Relaxed surfaces of ReCa9O9 (P4/nmm)

Miller indices refer to the conventional cell with roughly a = 3.4 Å, c = 92.6 Å. A slab's termination, or an adsorbate's site, needn't be the most stable one. Unless it was free, the lattice is the bulk crystal's, which may come from another functional.

A (001) slab with Ca32O32 beyond the crystal's formula (Ca68O68Re4), relaxed in r2SCAN:
140
Lattice="3.3668 0 0 0 3.3668 0 0 0 182.0452" pbc="T T F"
O 0.842 0.842 7.604
Ca 2.525 2.525 7.578
O 2.525 2.525 9.943
Ca 0.842 0.842 9.952
O 0.842 0.842 12.363
Ca 2.525 2.525 12.359
Ca 0.842 0.842 14.764
O 2.525 2.525 14.765
O 0.842 0.842 17.171
Ca 2.525 2.525 17.17
Ca 0.842 0.842 19.575
O 2.525 2.525 19.576
O 0.842 0.842 21.982
Ca 2.525 2.525 21.981
Ca 0.842 0.842 24.385
O 2.525 2.525 24.387
O 0.842 0.842 26.793
Ca 2.525 2.525 26.791
Ca 0.842 0.842 29.196
O 2.525 2.525 29.198
O 0.842 0.842 31.603
Ca 2.525 2.525 31.601
Ca 0.842 0.842 34.006
O 2.525 2.525 34.008
O 0.842 0.842 36.413
Ca 2.525 2.525 36.412
Ca 0.842 0.842 38.816
O 2.525 2.525 38.818
O 0.842 0.842 41.224
Ca 2.525 2.525 41.222
Ca 0.842 0.842 43.627
O 2.525 2.525 43.629
O 0.842 0.842 46.034
Ca 2.525 2.525 46.032
Ca 0.842 0.842 48.437
O 2.525 2.525 48.439
O 0.842 0.842 50.844
Ca 2.525 2.525 50.842
Ca 0.842 0.842 53.247
O 2.525 2.525 53.249
O 0.842 0.842 55.654
Ca 2.525 2.525 55.652
Ca 0.842 0.842 58.057
O 2.525 2.525 58.059
O 0.842 0.842 60.464
Ca 2.525 2.525 60.462
Ca 0.842 0.842 62.867
O 2.525 2.525 62.869
O 0.842 0.842 65.274
Ca 2.525 2.525 65.272
Ca 0.842 0.842 67.676
O 2.525 2.525 67.679
O 0.842 0.842 70.084
Ca 2.525 2.525 70.082
Ca 0.842 0.842 72.487
O 2.525 2.525 72.489
O 0.842 0.842 74.894
Ca 2.525 2.525 74.892
Ca 0.842 0.842 77.297
O 2.525 2.525 77.299
O 0.842 0.842 79.704
Ca 2.525 2.525 79.702
Ca 0.842 0.842 82.107
O 2.525 2.525 82.109
O 0.842 0.842 84.51
Ca 2.525 2.525 84.507
Ca 0.842 0.842 86.932
O 2.525 2.525 86.888
Re 2.525 2.525 89.053
Re 0.842 0.842 90.182
Re 2.525 2.525 91.863
Re 0.842 0.842 92.992
Ca 2.525 2.525 95.113
O 0.842 0.842 95.157
Ca 0.842 0.842 97.539
O 2.525 2.525 97.535
O 0.842 0.842 99.936
Ca 2.525 2.525 99.938
Ca 0.842 0.842 102.343
O 2.525 2.525 102.342
O 0.842 0.842 104.747
Ca 2.525 2.525 104.749
Ca 0.842 0.842 107.153
O 2.525 2.525 107.152
O 0.842 0.842 109.557
Ca 2.525 2.525 109.559
Ca 0.842 0.842 111.964
O 2.525 2.525 111.962
O 0.842 0.842 114.367
Ca 2.525 2.525 114.369
Ca 0.842 0.842 116.774
O 2.525 2.525 116.772
O 0.842 0.842 119.177
Ca 2.525 2.525 119.179
Ca 0.842 0.842 121.583
O 2.525 2.525 121.582
O 0.842 0.842 123.987
Ca 2.525 2.525 123.989
Ca 0.842 0.842 126.393
O 2.525 2.525 126.391
O 0.842 0.842 128.796
Ca 2.525 2.525 128.798
Ca 0.842 0.842 131.203
O 2.525 2.525 131.201
O 0.842 0.842 133.606
Ca 2.525 2.525 133.609
Ca 0.842 0.842 136.013
O 2.525 2.525 136.011
O 0.842 0.842 138.417
Ca 2.525 2.525 138.419
Ca 0.842 0.842 140.823
O 2.525 2.525 140.822
O 0.842 0.842 143.227
Ca 2.525 2.525 143.229
Ca 0.842 0.842 145.634
O 2.525 2.525 145.632
O 0.842 0.842 148.037
Ca 2.525 2.525 148.039
Ca 0.842 0.842 150.444
O 2.525 2.525 150.442
O 0.842 0.842 152.847
Ca 2.525 2.525 152.849
Ca 0.842 0.842 155.254
O 2.525 2.525 155.252
O 0.842 0.842 157.658
Ca 2.525 2.525 157.66
Ca 0.842 0.842 160.064
O 2.525 2.525 160.063
O 0.842 0.842 162.469
Ca 2.525 2.525 162.471
Ca 0.842 0.842 164.875
O 2.525 2.525 164.874
O 0.842 0.842 167.281
Ca 2.525 2.525 167.281
Ca 0.842 0.842 169.687
O 2.525 2.525 169.682
O 0.842 0.842 172.102
Ca 2.525 2.525 172.093
O 2.525 2.525 174.441
Ca 0.842 0.842 174.467

A (001) slab with Ca34O34 beyond the crystal's formula (Ca70O70Re4), relaxed in r2SCAN:
144
Lattice="3.3668 0 0 0 3.3668 0 0 0 186.8489" pbc="T T F"
Ca 0.842 0.842 7.521
O 2.525 2.525 7.545
O 0.842 0.842 9.887
Ca 2.525 2.525 9.896
Ca 0.842 0.842 12.303
O 2.525 2.525 12.308
O 0.842 0.842 14.711
Ca 2.525 2.525 14.711
Ca 0.842 0.842 17.117
O 2.525 2.525 17.119
O 0.842 0.842 19.525
Ca 2.525 2.525 19.524
Ca 0.842 0.842 21.931
O 2.525 2.525 21.932
O 0.842 0.842 24.339
Ca 2.525 2.525 24.338
Ca 0.842 0.842 26.745
O 2.525 2.525 26.746
O 0.842 0.842 29.153
Ca 2.525 2.525 29.152
Ca 0.842 0.842 31.558
O 2.525 2.525 31.559
O 0.842 0.842 33.966
Ca 2.525 2.525 33.965
Ca 0.842 0.842 36.372
O 2.525 2.525 36.373
O 0.842 0.842 38.78
Ca 2.525 2.525 38.779
Ca 0.842 0.842 41.185
O 2.525 2.525 41.186
O 0.842 0.842 43.593
Ca 2.525 2.525 43.592
Ca 0.842 0.842 45.998
O 2.525 2.525 45.999
O 0.842 0.842 48.405
Ca 2.525 2.525 48.405
Ca 0.842 0.842 50.811
O 2.525 2.525 50.812
O 0.842 0.842 53.218
Ca 2.525 2.525 53.217
Ca 0.842 0.842 55.623
O 2.525 2.525 55.624
O 0.842 0.842 58.03
Ca 2.525 2.525 58.029
Ca 0.842 0.842 60.435
O 2.525 2.525 60.436
O 0.842 0.842 62.842
Ca 2.525 2.525 62.841
Ca 0.842 0.842 65.248
O 2.525 2.525 65.248
O 0.842 0.842 67.655
Ca 2.525 2.525 67.654
Ca 0.842 0.842 70.06
O 2.525 2.525 70.061
O 0.842 0.842 72.467
Ca 2.525 2.525 72.466
Ca 0.842 0.842 74.872
O 2.525 2.525 74.873
O 0.842 0.842 77.28
Ca 2.525 2.525 77.279
Ca 0.842 0.842 79.686
O 2.525 2.525 79.687
O 0.842 0.842 82.094
Ca 2.525 2.525 82.093
Ca 0.842 0.842 84.501
O 2.525 2.525 84.502
O 0.842 0.842 86.906
Ca 2.525 2.525 86.903
Ca 0.842 0.842 89.332
O 2.525 2.525 89.287
Re 2.525 2.525 91.454
Re 0.842 0.842 92.583
Re 2.525 2.525 94.266
Re 0.842 0.842 95.395
Ca 2.525 2.525 97.517
O 0.842 0.842 97.562
Ca 0.842 0.842 99.946
O 2.525 2.525 99.943
O 0.842 0.842 102.347
Ca 2.525 2.525 102.348
Ca 0.842 0.842 104.756
O 2.525 2.525 104.755
O 0.842 0.842 107.162
Ca 2.525 2.525 107.163
Ca 0.842 0.842 109.57
O 2.525 2.525 109.569
O 0.842 0.842 111.976
Ca 2.525 2.525 111.977
Ca 0.842 0.842 114.383
O 2.525 2.525 114.382
O 0.842 0.842 116.788
Ca 2.525 2.525 116.789
Ca 0.842 0.842 119.195
O 2.525 2.525 119.194
O 0.842 0.842 121.6
Ca 2.525 2.525 121.601
Ca 0.842 0.842 124.007
O 2.525 2.525 124.007
O 0.842 0.842 126.413
Ca 2.525 2.525 126.413
Ca 0.842 0.842 128.82
O 2.525 2.525 128.819
O 0.842 0.842 131.225
Ca 2.525 2.525 131.226
Ca 0.842 0.842 133.632
O 2.525 2.525 133.631
O 0.842 0.842 136.037
Ca 2.525 2.525 136.038
Ca 0.842 0.842 138.444
O 2.525 2.525 138.443
O 0.842 0.842 140.85
Ca 2.525 2.525 140.851
Ca 0.842 0.842 143.257
O 2.525 2.525 143.256
O 0.842 0.842 145.663
Ca 2.525 2.525 145.664
Ca 0.842 0.842 148.07
O 2.525 2.525 148.069
O 0.842 0.842 150.476
Ca 2.525 2.525 150.477
Ca 0.842 0.842 152.884
O 2.525 2.525 152.883
O 0.842 0.842 155.29
Ca 2.525 2.525 155.29
Ca 0.842 0.842 157.697
O 2.525 2.525 157.696
O 0.842 0.842 160.103
Ca 2.525 2.525 160.104
Ca 0.842 0.842 162.511
O 2.525 2.525 162.51
O 0.842 0.842 164.917
Ca 2.525 2.525 164.918
Ca 0.842 0.842 167.325
O 2.525 2.525 167.324
O 0.842 0.842 169.73
Ca 2.525 2.525 169.732
Ca 0.842 0.842 172.138
O 2.525 2.525 172.138
O 0.842 0.842 174.541
Ca 2.525 2.525 174.546
Ca 0.842 0.842 176.953
O 2.525 2.525 176.962
O 0.842 0.842 179.304
Ca 2.525 2.525 179.328

A (001) slab with Ca36O36 beyond the crystal's formula (Ca72O72Re4), relaxed in r2SCAN:
148
Lattice="3.3668 0 0 0 3.3668 0 0 0 191.7006" pbc="T T F"
O 0.842 0.842 7.609
Ca 2.525 2.525 7.585
Ca 0.842 0.842 9.961
O 2.525 2.525 9.952
O 0.842 0.842 12.371
Ca 2.525 2.525 12.367
Ca 0.842 0.842 14.775
O 2.525 2.525 14.774
O 0.842 0.842 17.181
Ca 2.525 2.525 17.18
Ca 0.842 0.842 19.587
O 2.525 2.525 19.587
O 0.842 0.842 21.993
Ca 2.525 2.525 21.992
Ca 0.842 0.842 24.399
O 2.525 2.525 24.399
O 0.842 0.842 26.805
Ca 2.525 2.525 26.804
Ca 0.842 0.842 29.211
O 2.525 2.525 29.21
O 0.842 0.842 31.616
Ca 2.525 2.525 31.616
Ca 0.842 0.842 34.022
O 2.525 2.525 34.022
O 0.842 0.842 36.428
Ca 2.525 2.525 36.428
Ca 0.842 0.842 38.834
O 2.525 2.525 38.834
O 0.842 0.842 41.239
Ca 2.525 2.525 41.239
Ca 0.842 0.842 43.645
O 2.525 2.525 43.645
O 0.842 0.842 46.051
Ca 2.525 2.525 46.05
Ca 0.842 0.842 48.456
O 2.525 2.525 48.456
O 0.842 0.842 50.862
Ca 2.525 2.525 50.861
Ca 0.842 0.842 53.267
O 2.525 2.525 53.267
O 0.842 0.842 55.672
Ca 2.525 2.525 55.671
Ca 0.842 0.842 58.077
O 2.525 2.525 58.077
O 0.842 0.842 60.482
Ca 2.525 2.525 60.481
Ca 0.842 0.842 62.887
O 2.525 2.525 62.887
O 0.842 0.842 65.292
Ca 2.525 2.525 65.291
Ca 0.842 0.842 67.697
O 2.525 2.525 67.696
O 0.842 0.842 70.101
Ca 2.525 2.525 70.101
Ca 0.842 0.842 72.506
O 2.525 2.525 72.506
O 0.842 0.842 74.911
Ca 2.525 2.525 74.911
Ca 0.842 0.842 77.316
O 2.525 2.525 77.316
O 0.842 0.842 79.721
Ca 2.525 2.525 79.721
Ca 0.842 0.842 82.126
O 2.525 2.525 82.126
O 0.842 0.842 84.531
Ca 2.525 2.525 84.531
Ca 0.842 0.842 86.936
O 2.525 2.525 86.936
O 0.842 0.842 89.338
Ca 2.525 2.525 89.336
O 2.525 2.525 91.715
Ca 0.842 0.842 91.762
Re 2.525 2.525 93.88
Re 0.842 0.842 95.009
Re 2.525 2.525 96.691
Re 0.842 0.842 97.82
Ca 2.525 2.525 99.939
O 0.842 0.842 99.985
Ca 0.842 0.842 102.365
O 2.525 2.525 102.363
O 0.842 0.842 104.764
Ca 2.525 2.525 104.764
Ca 0.842 0.842 107.169
O 2.525 2.525 107.169
O 0.842 0.842 109.574
Ca 2.525 2.525 109.574
Ca 0.842 0.842 111.98
O 2.525 2.525 111.979
O 0.842 0.842 114.384
Ca 2.525 2.525 114.384
Ca 0.842 0.842 116.789
O 2.525 2.525 116.789
O 0.842 0.842 119.194
Ca 2.525 2.525 119.194
Ca 0.842 0.842 121.599
O 2.525 2.525 121.599
O 0.842 0.842 124.004
Ca 2.525 2.525 124.004
Ca 0.842 0.842 126.409
O 2.525 2.525 126.409
O 0.842 0.842 128.814
Ca 2.525 2.525 128.814
Ca 0.842 0.842 131.219
O 2.525 2.525 131.219
O 0.842 0.842 133.624
Ca 2.525 2.525 133.624
Ca 0.842 0.842 136.029
O 2.525 2.525 136.029
O 0.842 0.842 138.434
Ca 2.525 2.525 138.434
Ca 0.842 0.842 140.839
O 2.525 2.525 140.839
O 0.842 0.842 143.245
Ca 2.525 2.525 143.244
O 2.525 2.525 145.65
Ca 0.842 0.842 145.65
O 0.842 0.842 148.056
Ca 2.525 2.525 148.055
Ca 0.842 0.842 150.461
O 2.525 2.525 150.461
O 0.842 0.842 152.867
Ca 2.525 2.525 152.867
Ca 0.842 0.842 155.273
O 2.525 2.525 155.273
O 0.842 0.842 157.679
Ca 2.525 2.525 157.678
Ca 0.842 0.842 160.085
O 2.525 2.525 160.084
O 0.842 0.842 162.49
Ca 2.525 2.525 162.49
Ca 0.842 0.842 164.896
O 2.525 2.525 164.896
O 0.842 0.842 167.302
Ca 2.525 2.525 167.302
Ca 0.842 0.842 169.708
O 2.525 2.525 169.708
O 0.842 0.842 172.114
Ca 2.525 2.525 172.114
Ca 0.842 0.842 174.52
O 2.525 2.525 174.52
O 0.842 0.842 176.927
Ca 2.525 2.525 176.926
Ca 0.842 0.842 179.333
O 2.525 2.525 179.33
O 0.842 0.842 181.749
Ca 2.525 2.525 181.739
Ca 0.842 0.842 184.116
O 2.525 2.525 184.091
